Relaxed structures: Nb2Si

Films of Nb2Si with (101) faces were cut to different thicknesses. Each has the bulk's composition, and bare surfaces. The in-plane lattice was held at the bulk's, and all atoms relaxed.

The (101) surface of Nb2Si (I4/mcm), 3.9 Å film, relaxed in r2SCAN:
6
Lattice="5.0659 0.0061 0 -1.2964 4.8972 0 0 0 15.6452" pbc="T T F"
Nb 3.327 2.71 6.689
Si 0.771 3.339 6.711
Nb 0.653 0.634 7.476
Nb 3.254 0.262 8.17
Si 1.84 2.454 8.935
Nb -0.716 3.084 8.956

The (101) surface of Nb2Si (I4/mcm), 3.9 Å film, relaxed in PBEsol:
6
Lattice="5.0309 -0.0007 0 -1.294 4.8616 0 0 0 15.6452" pbc="T T F"
Nb 3.289 2.681 6.704
Si 0.755 3.321 6.698
Nb 0.648 0.637 7.469
Nb 3.232 0.247 8.177
Si 1.831 2.425 8.947
Nb -0.703 3.065 8.941

The (101) surface of Nb2Si (I4/mcm), 5.9 Å film, relaxed in r2SCAN:
9
Lattice="5.0659 0.0061 0 -1.2964 4.8972 0 0 0 17.6061" pbc="T T F"
Nb 3.324 2.598 6.703
Si 0.736 3.373 6.733
Nb 0.633 0.757 7.273
Nb 3.285 0.127 8.445
Si 1.941 2.376 8.803
Nb -0.579 3.097 9.161
Nb 0.712 0.696 10.333
Si 3.214 1.468 10.873
Nb 1.799 3.77 10.904

The (101) surface of Nb2Si (I4/mcm), 5.9 Å film, relaxed in PBEsol:
9
Lattice="5.0309 -0.0007 0 -1.294 4.8616 0 0 0 17.6061" pbc="T T F"
Nb 3.299 2.577 6.713
Si 0.729 3.356 6.735
Nb 0.613 0.741 7.291
Nb 3.266 0.124 8.449
Si 1.922 2.353 8.803
Nb -0.578 3.079 9.157
Nb 0.701 0.674 10.315
Si 3.198 1.458 10.871
Nb 1.785 3.741 10.893

The (101) surface of Nb2Si (I4/mcm), 7.8 Å film, relaxed in r2SCAN:
12
Lattice="5.0659 0.0061 0 -1.2964 4.8972 0 0 0 19.567" pbc="T T F"
Nb 3.33 2.64 6.719
Si 0.742 3.397 6.694
Nb 0.67 0.774 7.231
Nb 3.313 0.115 8.411
Si 1.925 2.381 8.836
Nb -0.59 3.085 9.099
Nb 0.738 0.702 10.468
Si 3.289 1.412 10.731
Nb 1.901 3.678 11.156
Nb -0.522 3.013 12.336
Nb 1.884 1.153 12.848
Si 4.472 0.396 12.873

The (101) surface of Nb2Si (I4/mcm), 7.8 Å film, relaxed in PBEsol:
12
Lattice="5.0309 -0.0007 0 -1.294 4.8616 0 0 0 19.567" pbc="T T F"
Nb 3.295 2.615 6.737
Si 0.729 3.38 6.703
Nb 0.645 0.763 7.252
Nb 3.29 0.113 8.422
Si 1.904 2.361 8.84
Nb -0.59 3.069 9.109
Nb 0.731 0.689 10.458
Si 3.269 1.396 10.727
Nb 1.883 3.645 11.145
Nb -0.503 2.995 12.315
Nb 1.877 1.142 12.83
Si 4.444 0.377 12.864

The (101) surface of Nb2Si (I4/mcm), 9.8 Å film, relaxed in r2SCAN:
15
Lattice="5.0659 0.0061 0 -1.2964 4.8972 0 0 0 21.5279" pbc="T T F"
Nb 3.353 2.627 6.719
Si 0.762 3.374 6.693
Nb 0.674 0.745 7.231
Nb 3.328 0.104 8.41
Si 1.931 2.365 8.812
Nb -0.584 3.056 9.106
Nb 0.718 0.684 10.422
Si 3.249 1.386 10.764
Nb 1.925 3.656 11.106
Nb -0.513 3.002 12.422
Si 4.534 0.363 12.716
Nb 1.99 1.132 13.118
Nb 1.996 3.629 14.297
Nb 4.422 1.805 14.809
Si -0.553 4.384 14.835

The (101) surface of Nb2Si (I4/mcm), 9.8 Å film, relaxed in PBEsol:
15
Lattice="5.0309 -0.0007 0 -1.294 4.8616 0 0 0 21.5279" pbc="T T F"
Nb 3.316 2.599 6.738
Si 0.745 3.365 6.707
Nb 0.646 0.745 7.251
Nb 3.303 0.104 8.425
Si 1.907 2.349 8.823
Nb -0.587 3.047 9.118
Nb 0.709 0.673 10.418
Si 3.226 1.372 10.764
Nb 1.903 3.622 11.11
Nb -0.5 2.98 12.41
Si 4.509 0.349 12.705
Nb 1.981 1.12 13.103
Nb 1.989 3.579 14.276
Nb 4.389 1.775 14.79
Si -0.535 4.349 14.821
